Relaxed point defects in NaNbO3 (P212121)

Each is one defect in a periodic cell, named by the atoms that it adds and removes. Nearby atoms may have rearranged, and its site needn't be the most stable one. Unless it was free, the lattice is the bulk crystal's, which may come from another functional.

One Na vacancy (Na15Nb16O48, charge -1), loosely relaxed in r2SCAN:
79
Lattice="0 0 10.9342 -5.5292 -7.8061 5.4671 5.5292 -7.8061 5.4671" pbc="T T T"
Na -0.192 -1.986 1.394
O 1.163 -3.584 2.52
O -1.628 -3.566 2.991
Na -2.564 -5.872 4.118
Na 2.973 -5.863 4.112
Nb -0.037 -3.826 4.052
O 0.113 -1.947 4.545
O 1.633 -4.243 5.233
O -1.154 -7.498 5.694
O 4.327 -7.513 5.661
O -1.117 -4.21 5.744
Na 0.175 -5.871 6.806
Nb -2.802 -4.025 6.757
Nb 2.797 -4.009 6.754
Na -0.194 -9.767 6.853
Nb -2.79 -7.877 6.896
Nb 2.763 -7.875 6.901
Na -0.195 -1.964 6.861
O -2.803 -5.873 7.282
O 2.627 -5.864 7.288
O 1.117 -8.128 7.93
O -4.387 -8.191 7.963
O 1.158 -3.569 7.976
O -1.616 -11.382 8.449
O -1.618 -8.143 8.428
O 3.909 -8.143 8.431
O -1.629 -3.575 8.454
O -0.112 -5.843 9.134
Nb -0.009 -11.631 9.505
Na -2.955 -9.771 9.533
Na 2.566 -9.757 9.533
Nb -0.027 -3.808 9.489
Nb 0.019 -7.726 9.616
Na -2.558 -5.861 9.6
Na 2.96 -5.864 9.604
O 0.128 -9.752 9.999
O 0.106 -1.935 10.002
O 1.671 -12.012 10.64
O -3.906 -7.472 10.676
O 1.616 -7.474 10.678
O 1.635 -4.22 10.688
O -1.167 -7.491 11.148
O 4.365 -7.503 11.144
O -1.126 -11.97 11.177
O -1.109 -4.21 11.215
O -2.683 -9.766 11.873
O 2.863 -9.773 11.865
Nb -2.764 -3.987 12.226
Nb 2.77 -3.983 12.229
Na -0.193 -9.771 12.324
Na 0.198 -5.88 12.271
Nb -2.788 -7.897 12.363
Nb 2.789 -7.902 12.354
O -2.871 -5.858 12.735
O 2.668 -5.858 12.729
O -4.424 -8.109 13.392
O 1.125 -8.116 13.396
O 1.185 -11.338 13.45
O -1.628 -11.367 13.923
O -1.632 -8.128 13.899
O 3.919 -8.127 13.896
O -0.112 -13.63 14.648
O -0.121 -5.852 14.597
Nb -0.022 -11.633 14.944
Na -2.968 -9.751 15.005
Na 2.578 -9.752 15.002
Nb 0.033 -15.506 15.051
Nb 0.024 -7.74 15.085
O 0.116 -9.751 15.463
O 1.647 -12.027 16.14
O -3.859 -7.52 16.113
O 1.62 -7.466 16.15
O -1.107 -12.01 16.667
O -2.652 -9.764 17.332
O 2.861 -9.76 17.336
Na 0.184 -13.687 17.717
O 1.153 -11.379 18.886
O -0.113 -13.644 20.045
Nb 0.035 -15.496 20.607

One Na vacancy (Na15Nb16O48, charge +1), loosely relaxed in r2SCAN:
79
Lattice="0 0 10.9342 -5.5292 -7.8061 5.4671 5.5292 -7.8061 5.4671" pbc="T T T"
O 1.284 -3.554 2.499
O -1.53 -3.499 2.944
Nb -0.032 -3.957 4.049
O 0.277 -1.824 4.323
O 1.676 -4.168 5.222
O 1.508 -7.418 5.257
O 4.191 -7.435 5.61
O -1.236 -7.318 5.611
O -4.198 -7.41 5.693
O -1.044 -4.062 5.71
Nb 2.678 -7.839 6.768
Na 0.15 -5.831 6.801
Nb -2.8 -4.022 6.833
Nb 2.743 -4.002 6.823
Na -0.145 -2.039 6.816
Nb -2.532 -7.899 6.893
O -4.535 -7.972 7.042
O -2.638 -5.822 7.349
O 2.591 -5.833 7.301
O 1.02 -8.067 7.937
O 1.248 -11.41 8.036
O 1.223 -3.526 8.02
O -1.491 -11.424 8.425
O -1.531 -3.477 8.419
O 3.865 -8.048 8.474
O -1.765 -8.131 8.616
O -0.113 -5.82 9.183
Na 2.55 -9.862 9.482
Nb -0.046 -3.934 9.523
Nb -0.016 -11.816 9.607
Na -2.899 -9.968 9.597
Nb 0.014 -7.883 9.63
Na -2.58 -5.886 9.647
Na 2.843 -5.814 9.553
Nb 5.352 -7.782 9.661
O 0.172 -9.735 10.021
O 0.161 -1.893 10.061
O 1.732 -12.009 10.683
O -3.926 -7.446 10.698
O 1.636 -7.418 10.67
O 1.689 -4.154 10.699
O -1.113 -11.891 11.201
O -1.129 -7.488 11.217
O 4.415 -7.471 11.218
O -1.082 -4.109 11.203
O 2.893 -9.712 11.819
O -2.701 -9.73 11.912
Nb -2.826 -7.865 12.23
Na 0.126 -5.85 12.24
Na -0.248 -9.856 12.339
Nb 2.651 -7.912 12.278
Nb -2.789 -3.978 12.289
Nb 2.777 -3.993 12.268
Na -0.254 -2.093 12.338
O 2.743 -5.867 12.715
O -2.791 -5.836 12.726
O 1.097 -8.11 13.374
O 1.269 -11.28 13.468
O -4.337 -8.012 13.552
O -1.551 -11.376 13.901
O 3.865 -8.158 13.908
O -1.637 -8.112 13.932
O 0.051 -13.679 14.559
O -0.05 -5.808 14.554
Nb -0.01 -11.813 14.951
Na -2.976 -9.852 14.964
Na 2.541 -9.877 15.025
Nb -0.065 -7.902 15.005
Nb 5.365 -7.895 15.045
Na -2.701 -5.964 15.03
Na 2.842 -5.889 15.04
O 0.131 -9.719 15.47
O 1.68 -11.97 16.158
O -1.048 -12.037 16.608
O -2.43 -9.727 17.337
O 2.807 -9.713 17.384
Na 0.166 -13.659 17.808
Na -0.051 -9.985 17.778
O -0.019 -13.683 20.134

One Na vacancy (Na15Nb16O48, charge +3), loosely relaxed in r2SCAN:
79
Lattice="0 0 10.9342 -5.5292 -7.8061 5.4671 5.5292 -7.8061 5.4671" pbc="T T T"
O -1.564 -3.556 2.974
Nb -0.028 -3.966 4.034
O 0.245 -1.857 4.356
O 1.667 -4.15 5.242
O 4.26 -7.544 5.636
O -4.153 -7.437 5.553
O -1.087 -7.406 5.745
O -1.067 -4.066 5.739
Nb 2.74 -7.808 6.757
O -4.522 -7.748 6.843
Na 0.205 -5.778 6.801
Nb -2.804 -4.013 6.774
Nb 2.761 -3.991 6.807
Na -0.135 -2.093 6.787
Nb -2.442 -7.842 6.957
O 2.606 -5.853 7.271
O -2.686 -5.849 7.334
O 1.047 -8.065 7.95
O 1.201 -3.595 8.018
O -1.53 -11.415 8.435
O -1.563 -3.495 8.425
O 3.921 -8.022 8.487
O -1.732 -8.164 8.652
O -0.173 -5.844 9.223
Na 2.575 -9.854 9.441
Na 2.877 -5.777 9.522
Nb -0.06 -3.879 9.512
Nb -0.041 -11.737 9.585
Na -2.933 -9.946 9.621
Nb 0.076 -7.819 9.604
Na -2.624 -5.84 9.637
Nb 5.347 -7.808 9.757
O 0.205 -9.752 9.988
O 0.169 -1.902 10.011
O 1.677 -7.39 10.643
O 1.71 -12.066 10.671
O -3.877 -7.51 10.677
O 1.661 -4.187 10.698
O -1.103 -11.869 11.224
O -1.08 -4.085 11.222
O -1.074 -7.581 11.27
O 4.437 -7.495 11.319
O 2.823 -9.731 11.804
O -2.695 -9.749 11.995
Nb -2.77 -7.848 12.227
Nb 2.761 -4.015 12.238
Na -0.217 -9.844 12.311
Nb 2.619 -7.921 12.277
Na 0.124 -5.832 12.27
Nb -2.775 -3.957 12.268
Na -0.213 -2.055 12.336
O -2.773 -5.85 12.674
O 2.728 -5.87 12.715
O 1.044 -8.08 13.337
O 1.249 -11.311 13.464
O -4.378 -7.992 13.505
O 1.242 -3.595 13.45
O -1.584 -11.437 13.93
O 3.776 -8.194 13.926
O -1.692 -8.045 14.019
O 0.081 -13.701 14.622
O -0.055 -5.827 14.631
Nb 0.004 -11.827 14.913
Nb 5.33 -7.86 14.918
Na -2.946 -9.864 14.967
Nb -0.052 -7.922 15.011
Na -2.614 -5.894 14.963
Na 2.809 -5.854 15.031
Na 2.528 -9.878 15.064
O 0.124 -9.741 15.424
O 1.664 -11.951 16.172
O 1.573 -7.482 16.167
O -1.079 -11.951 16.627
O -2.647 -9.678 17.403
O 2.795 -9.734 17.465
Na -0.006 -9.979 17.724
Na 0.182 -13.574 17.802
O 1.217 -11.492 18.962
O -0.128 -13.692 20.151

One Na vacancy (Na15Nb16O48, charge +2, atomic moments summing to 0.8 μB), loosely relaxed in r2SCAN:
79
Lattice="0 0 10.9342 -5.5292 -7.8061 5.4671 5.5292 -7.8061 5.4671" pbc="T T T"
O 1.221 -3.566 2.52
O -1.582 -3.577 2.992
Nb -0.007 -3.942 4.025
Na 2.845 -5.836 4.116
O 0.222 -1.861 4.4
O 1.653 -4.155 5.254
O 4.251 -7.52 5.613
O -4.167 -7.422 5.581
O -1.083 -4.092 5.745
O -1.077 -7.392 5.756
Nb 2.765 -7.822 6.75
O -4.558 -7.745 6.83
Na 0.23 -5.769 6.802
Nb -2.79 -4.043 6.774
Nb 2.79 -4.011 6.804
Na -0.123 -2.111 6.796
Nb -2.427 -7.853 6.955
O 2.595 -5.867 7.282
O -2.717 -5.865 7.364
O 1.071 -8.12 7.964
O 1.199 -3.598 8.026
O -1.575 -3.506 8.436
O -1.556 -11.399 8.45
O 3.956 -8.037 8.472
O -1.716 -8.185 8.644
O -0.151 -5.853 9.195
Na 2.546 -9.837 9.418
Na 2.884 -5.761 9.521
Nb -0.045 -3.821 9.516
Nb -0.033 -11.679 9.572
Na -2.926 -9.934 9.649
Nb 0.083 -7.766 9.58
Na -2.58 -5.837 9.665
Nb 5.353 -7.803 9.779
O 0.184 -9.76 10.012
O 0.154 -1.895 10.026
O 1.691 -7.39 10.637
O 1.696 -12.079 10.689
O -3.872 -7.521 10.659
O 1.656 -4.187 10.715
O -1.115 -11.952 11.212
O -1.091 -4.138 11.219
O -1.079 -7.559 11.261
O 4.427 -7.47 11.332
O 2.823 -9.733 11.798
O -2.661 -9.758 11.985
Nb -2.748 -7.863 12.228
Nb 2.78 -4.027 12.246
Na -0.214 -9.867 12.292
Nb 2.613 -7.936 12.268
Na 0.135 -5.821 12.259
Nb -2.761 -3.972 12.265
Na -0.245 -2.073 12.321
O -2.825 -5.859 12.676
O 2.691 -5.866 12.739
O 1.027 -8.1 13.329
O 1.237 -11.309 13.466
O -4.394 -8.063 13.481
O -1.592 -11.439 13.941
O 3.758 -8.196 13.918
O -1.704 -8.03 14.032
O 0.044 -13.697 14.649
O -0.05 -5.823 14.624
Nb 0.016 -11.804 14.913
Nb 5.327 -7.822 14.872
Na -2.586 -5.844 14.942
Na -2.96 -9.862 14.957
Nb -0.04 -7.895 14.998
Na 2.537 -9.871 15.064
O 0.107 -9.733 15.43
O 1.654 -11.95 16.17
O 1.569 -7.491 16.16
O -1.088 -11.946 16.647
O -2.658 -9.659 17.388
O 2.828 -9.741 17.442
Na 0.016 -9.959 17.729
Na 0.218 -13.563 17.789
O 1.212 -11.474 18.963
O -0.113 -13.699 20.107
